Relaxed surfaces of Ru2VIn (Fm-3m)

Miller indices refer to the conventional cell with roughly a = 6.2 Å. A slab's termination, or an adsorbate's site, needn't be the most stable one. Unless it was free, the lattice is the bulk crystal's, which may come from another functional.

A (110) slab with In2 beyond the crystal's formula (In8Ru12V6), relaxed in r2SCAN:
26
Lattice="4.3748 0 0 0 6.1869 0 0 0 29.8717" pbc="T T F"
In 0 0 7.478
In 2.187 3.093 8.957
Ru 0 1.606 9.595
Ru 0 4.581 9.595
V 2.187 0 9.684
Ru 2.187 1.594 11.571
V 0 3.093 11.592
Ru 2.187 4.593 11.571
In 0 0 11.725
V 2.187 0 13.848
In 2.187 3.093 13.799
Ru 0 1.551 13.889
Ru 0 4.636 13.889
Ru 2.187 1.542 15.983
V 0 3.093 16.024
Ru 2.187 4.644 15.983
In 0 0 16.073
In 2.187 3.093 18.147
V 2.187 0 18.28
Ru 0 1.5 18.301
Ru 0 4.687 18.301
V 0 3.093 20.188
Ru 2.187 1.488 20.277
Ru 2.187 4.699 20.277
In 0 0 20.915
In 2.187 3.093 22.394

A (110) slab with In8Ru2 beyond the crystal's formula (In16Ru18V8), relaxed in r2SCAN:
42
Lattice="7.5773 0 0 2.5258 7.144 0 0 0 29.8717" pbc="T T F"
In 8.716 6.24 8.655
In 6.379 1.917 9.319
In 3.439 0.195 9.524
In 1.581 3.271 9.58
Ru 6.768 4.694 9.673
In 4.918 3.575 11.341
In 2.584 7.116 11.339
V 7.576 5.341 11.637
Ru 5.078 0.876 11.737
V 2.523 1.736 11.816
Ru 7.539 2.65 11.769
Ru 2.492 4.505 11.819
Ru 5.062 6.239 11.782
Ru 3.795 2.676 13.74
Ru 6.276 4.437 13.734
Ru 1.244 0.886 13.752
V 6.303 1.77 13.791
V 3.766 5.365 13.82
Ru 8.883 6.298 13.799
In 8.803 3.582 13.918
In 6.329 7.123 13.933
In 5.037 3.593 15.939
In 2.563 7.134 15.954
Ru 5.046 0.896 16.132
V 2.537 1.802 16.081
Ru 7.596 2.686 16.119
Ru 2.483 4.418 16.072
V 7.6 5.351 16.052
Ru 5.09 6.279 16.138
Ru 1.301 0.922 18.103
V 6.317 1.835 18.056
Ru 3.762 2.696 18.134
Ru 6.304 4.477 18.09
Ru 8.874 6.211 18.053
V 3.79 5.375 18.234
In 8.781 3.6 18.532
In 6.448 7.141 18.531
Ru 4.598 6.022 20.199
In 7.259 0.301 20.291
In 5.402 3.377 20.347
In 2.461 1.655 20.553
In 2.65 4.476 21.217

A (110) slab with In6 beyond the crystal's formula (In14Ru16V8), relaxed in r2SCAN:
38
Lattice="4.3748 0 0 0 12.3737 0 0 0 29.8717" pbc="T T F"
In 0 10.96 8.689
In 2.187 9.065 9.621
In 2.187 3.163 9.668
In 0 6.179 11.13
In 0 0.081 11.219
Ru 2.187 10.856 11.717
Ru 2.187 1.582 11.792
Ru 2.187 4.723 11.832
Ru 2.187 7.613 11.826
V 0 9.184 11.781
V 0 3.157 11.905
Ru 0 1.522 13.726
Ru 0 10.865 13.673
V 2.187 12.355 13.717
Ru 0 4.698 13.78
Ru 0 7.674 13.763
V 2.187 6.198 13.873
In 2.187 9.289 13.873
In 2.187 3.111 13.978
In 0 12.357 15.894
In 0 6.178 15.999
V 0 9.269 15.999
Ru 2.187 1.571 16.146
Ru 2.187 7.793 16.108
Ru 2.187 10.769 16.092
V 0 3.112 16.155
Ru 2.187 4.602 16.199
Ru 0 7.854 18.045
Ru 0 10.744 18.04
V 2.187 12.31 17.967
Ru 0 1.511 18.08
V 2.187 6.283 18.091
Ru 0 4.611 18.155
In 2.187 3.012 18.653
In 2.187 9.288 18.741
In 0 12.305 20.204
In 0 6.402 20.251
In 2.187 4.507 21.183

A (110) slab with In5V beyond the crystal's formula (In14Ru18V10), relaxed in r2SCAN:
42
Lattice="6.1869 0 0 0 8.7495 0 0 0 27.6843" pbc="T T F"
In 0.046 4.375 7.472
In 1.073 0 8.531
In 3.047 2.154 9.085
In 3.047 6.595 9.085
Ru 4.612 0 9.578
Ru 1.584 4.375 9.641
Ru 4.615 4.375 9.607
V 6.044 2.329 9.71
V 6.044 6.421 9.71
In 0.149 0 11.537
V 3.156 0 11.558
Ru 1.601 2.212 11.61
Ru 4.613 2.164 11.611
Ru 1.601 6.537 11.61
Ru 4.613 6.585 11.611
V 3.069 4.375 11.675
In 0.001 4.375 11.793
Ru 4.647 0 13.697
Ru 1.559 0 13.78
V 0 2.187 13.842
In 3.093 2.187 13.842
V 0 6.562 13.842
In 3.093 6.562 13.842
Ru 4.628 4.375 13.904
Ru 1.54 4.375 13.987
In 6.186 0 15.891
V 3.118 0 16.01
Ru 1.574 2.211 16.073
Ru 4.586 2.162 16.075
V 3.031 4.375 16.126
In 6.038 4.375 16.148
Ru 1.574 6.539 16.073
Ru 4.586 6.587 16.075
Ru 4.603 0 18.043
V 0.143 2.046 17.974
V 0.143 6.704 17.974
Ru 1.572 0 18.078
Ru 1.575 4.375 18.107
In 3.14 2.22 18.599
In 3.14 6.529 18.599
In 5.114 4.375 19.154
In 6.14 0 20.212

A (110) slab with In7V beyond the crystal's formula (In16Ru18V10), relaxed in r2SCAN:
44
Lattice="7.5773 0 0 2.5258 7.144 0 0 0 29.8717" pbc="T T F"
In 8.717 6.244 8.889
In 3.966 5.122 9.188
In 3.518 0.381 9.418
In 1.481 3.089 9.373
Ru 6.643 4.524 9.653
V 6.351 1.966 9.863
In 2.61 7.084 11.399
In 4.914 3.575 11.548
Ru 5.103 0.895 11.669
Ru 7.562 2.637 11.697
Ru 2.401 4.428 11.703
V 7.546 5.322 11.671
Ru 5.127 6.278 11.699
V 2.529 1.743 11.761
Ru 1.246 0.887 13.764
Ru 3.766 2.648 13.806
Ru 6.298 4.434 13.782
V 3.754 5.36 13.782
Ru 8.879 6.292 13.794
V 6.313 1.768 13.861
In 8.815 3.588 13.909
In 6.332 7.111 13.897
V 2.527 1.804 16.011
In 5.034 3.605 15.975
In 2.551 7.128 15.963
Ru 5.075 0.924 16.065
Ru 7.594 2.685 16.107
Ru 2.487 4.424 16.078
V 7.612 5.356 16.09
Ru 5.068 6.282 16.09
V 6.311 1.829 18.11
Ru 1.278 0.935 18.175
Ru 3.737 2.677 18.203
Ru 6.239 4.438 18.173
V 3.82 5.394 18.201
Ru 8.965 6.288 18.169
In 6.452 7.141 18.324
In 8.756 3.632 18.473
V 2.489 1.606 20.008
Ru 4.723 6.192 20.219
In 7.359 0.483 20.499
In 5.322 3.191 20.454
In 7.4 5.594 20.683
In 2.649 4.472 20.983

A (110) slab with In6Ru2 beyond the crystal's formula (In14Ru18V8), relaxed in r2SCAN:
40
Lattice="7.5773 0 0 2.5258 7.144 0 0 0 29.8717" pbc="T T F"
In 6.513 1.625 9.337
In 1.366 3.681 9.534
In 6.519 7.143 9.451
Ru 1.572 0.992 9.807
In 4.996 3.637 11.239
In 2.467 6.965 11.491
V 2.495 1.84 11.633
Ru 5.125 6.258 11.644
Ru 5.101 0.985 11.759
Ru 7.505 2.67 11.774
Ru 2.516 4.377 11.82
V 7.487 5.282 11.86
Ru 1.244 0.874 13.72
V 3.809 5.324 13.748
V 6.258 1.787 13.836
Ru 3.853 2.73 13.821
Ru 6.268 4.444 13.765
Ru 8.806 6.235 13.78
In 3.753 0.017 13.852
In 8.824 3.533 13.963
In 0.016 0.039 15.909
V 2.582 1.785 16.036
In 5.087 3.555 16.02
Ru 4.987 0.842 16.051
Ru 2.56 4.481 16.091
V 7.557 5.392 16.123
Ru 5.098 6.272 16.107
Ru 7.596 2.698 16.152
V 3.879 5.434 18.011
Ru 1.335 0.902 18.098
Ru 3.739 2.587 18.113
Ru 8.85 6.339 18.052
V 6.345 1.732 18.238
Ru 6.241 4.458 18.228
In 8.899 3.751 18.381
In 6.37 7.079 18.633
Ru 7.268 2.58 20.065
In 10 7.035 20.337
In 4.847 3.573 20.421
In 2.327 1.946 20.535

A (110) slab with In8Ru4 beyond the crystal's formula (In18Ru24V10), relaxed in r2SCAN:
52
Lattice="4.3748 0 0 0 12.3737 0 0 0 32.0591" pbc="T T F"
In 2.187 0.078 9.341
In 2.187 3.304 9.323
In 2.187 6.265 9.341
In 2.187 9.491 9.323
Ru 0 1.762 9.679
Ru 0 7.949 9.679
In 0 6.063 11.551
In 0 12.25 11.551
Ru 2.187 1.574 11.683
V 0 2.991 11.658
Ru 2.187 4.591 11.719
Ru 2.187 7.761 11.683
V 0 9.178 11.658
Ru 2.187 10.778 11.719
Ru 0 1.522 13.801
V 2.187 6.177 13.782
Ru 0 7.709 13.801
V 2.187 12.364 13.782
In 2.187 3.081 13.88
Ru 0 4.662 13.854
In 2.187 9.267 13.88
Ru 0 10.849 13.854
In 0 0 16.03
Ru 2.187 1.533 16.031
V 0 3.093 16.03
Ru 2.187 4.654 16.028
In 0 6.187 16.03
Ru 2.187 7.72 16.031
V 0 9.28 16.03
Ru 2.187 10.841 16.028
Ru 0 1.525 18.205
In 2.187 3.106 18.179
Ru 0 7.712 18.205
In 2.187 9.293 18.179
V 2.187 0.01 18.277
Ru 0 4.665 18.259
V 2.187 6.197 18.277
Ru 0 10.852 18.259
Ru 2.187 1.596 20.34
Ru 2.187 7.783 20.34
V 0 3.196 20.401
Ru 2.187 4.613 20.376
V 0 9.382 20.401
Ru 2.187 10.8 20.376
In 0 0.124 20.508
In 0 6.311 20.508
Ru 0 4.425 22.38
Ru 0 10.612 22.38
In 2.187 2.883 22.736
In 2.187 6.109 22.718
In 2.187 9.07 22.736
In 2.187 12.296 22.718

A (110) slab with In6V2 beyond the crystal's formula (In14Ru16V10), relaxed in r2SCAN:
40
Lattice="4.3748 0 0 0 12.3737 0 0 0 23.3095" pbc="T T F"
In 2.187 4.186 6.311
In 2.187 8.188 6.311
In 0 0 6.59
In 0 6.187 7.163
Ru 2.187 1.479 7.385
Ru 2.187 10.895 7.385
V 0 2.776 7.482
V 0 9.598 7.482
V 2.187 0 9.391
Ru 0 1.517 9.407
In 2.187 3.213 9.377
In 2.187 9.161 9.377
Ru 0 10.856 9.407
Ru 0 4.696 9.491
Ru 0 7.678 9.491
V 2.187 6.187 9.667
In 0 0 11.605
Ru 2.187 1.588 11.619
Ru 2.187 10.785 11.619
V 0 3.093 11.655
Ru 2.187 4.599 11.69
In 0 6.187 11.705
Ru 2.187 7.775 11.69
V 0 9.28 11.655
V 2.187 0 13.643
Ru 0 1.491 13.818
Ru 0 10.882 13.818
In 2.187 2.974 13.932
Ru 0 4.67 13.903
V 2.187 6.187 13.918
Ru 0 7.704 13.903
In 2.187 9.399 13.932
V 0 3.411 15.828
V 0 8.963 15.828
Ru 2.187 4.708 15.924
Ru 2.187 7.666 15.924
In 0 0 16.147
In 0 6.187 16.72
In 2.187 2.001 16.998
In 2.187 10.373 16.998

A (110) slab with In4 beyond the crystal's formula (In10Ru12V6), relaxed in r2SCAN:
28
Lattice="4.3748 0 0 0 6.1869 0 0 0 34.2464" pbc="T T F"
In 4.372 1.351 8.661
In 2.185 3.225 9.614
In 0 6.116 11.252
Ru 2.188 1.497 11.755
V 0 3.113 11.81
Ru 2.188 4.652 11.813
Ru 0 1.496 13.744
V 2.188 0.011 13.785
Ru 0 4.669 13.776
In 2.188 3.071 13.92
In 0.001 0.003 15.983
V 0 3.102 16.026
Ru 2.188 1.539 16.08
Ru 2.188 4.643 16.078
Ru 0 1.555 18.167
Ru 0 4.637 18.169
V 2.188 6.178 18.22
In 2.187 3.09 18.263
In 0 0.022 20.326
Ru 2.188 1.598 20.502
V 0 3.082 20.461
Ru 2.188 4.612 20.47
Ru 0 4.629 22.433
V 2.187 6.168 22.437
Ru 0 1.597 22.491
In 2.187 3.164 22.994
In 4.374 6.055 24.633
In 2.186 1.742 25.586

A (110) slab with In4Ru4 beyond the crystal's formula (In9Ru14V5), relaxed in r2SCAN:
28
Lattice="4.3748 0 0 0 6.1869 0 0 0 27.6843" pbc="T T F"
In 0 0 6.893
In 0 3.093 7.037
Ru 2.187 1.464 7.422
Ru 2.187 4.722 7.422
V 2.187 0 9.377
Ru 0 1.492 9.472
In 2.187 3.093 9.512
Ru 0 4.695 9.472
V 0 3.093 11.578
In 0 0 11.664
Ru 2.187 1.548 11.678
Ru 2.187 4.639 11.678
V 2.187 0 13.842
Ru 0 1.552 13.842
In 2.187 3.093 13.842
Ru 0 4.635 13.842
In 0 0 16.02
Ru 2.187 1.548 16.006
Ru 2.187 4.639 16.006
V 0 3.093 16.106
Ru 0 1.492 18.213
In 2.187 3.093 18.173
Ru 0 4.695 18.213
V 2.187 0 18.307
Ru 2.187 1.464 20.263
Ru 2.187 4.722 20.263
In 0 3.093 20.648
In 0 0 20.791
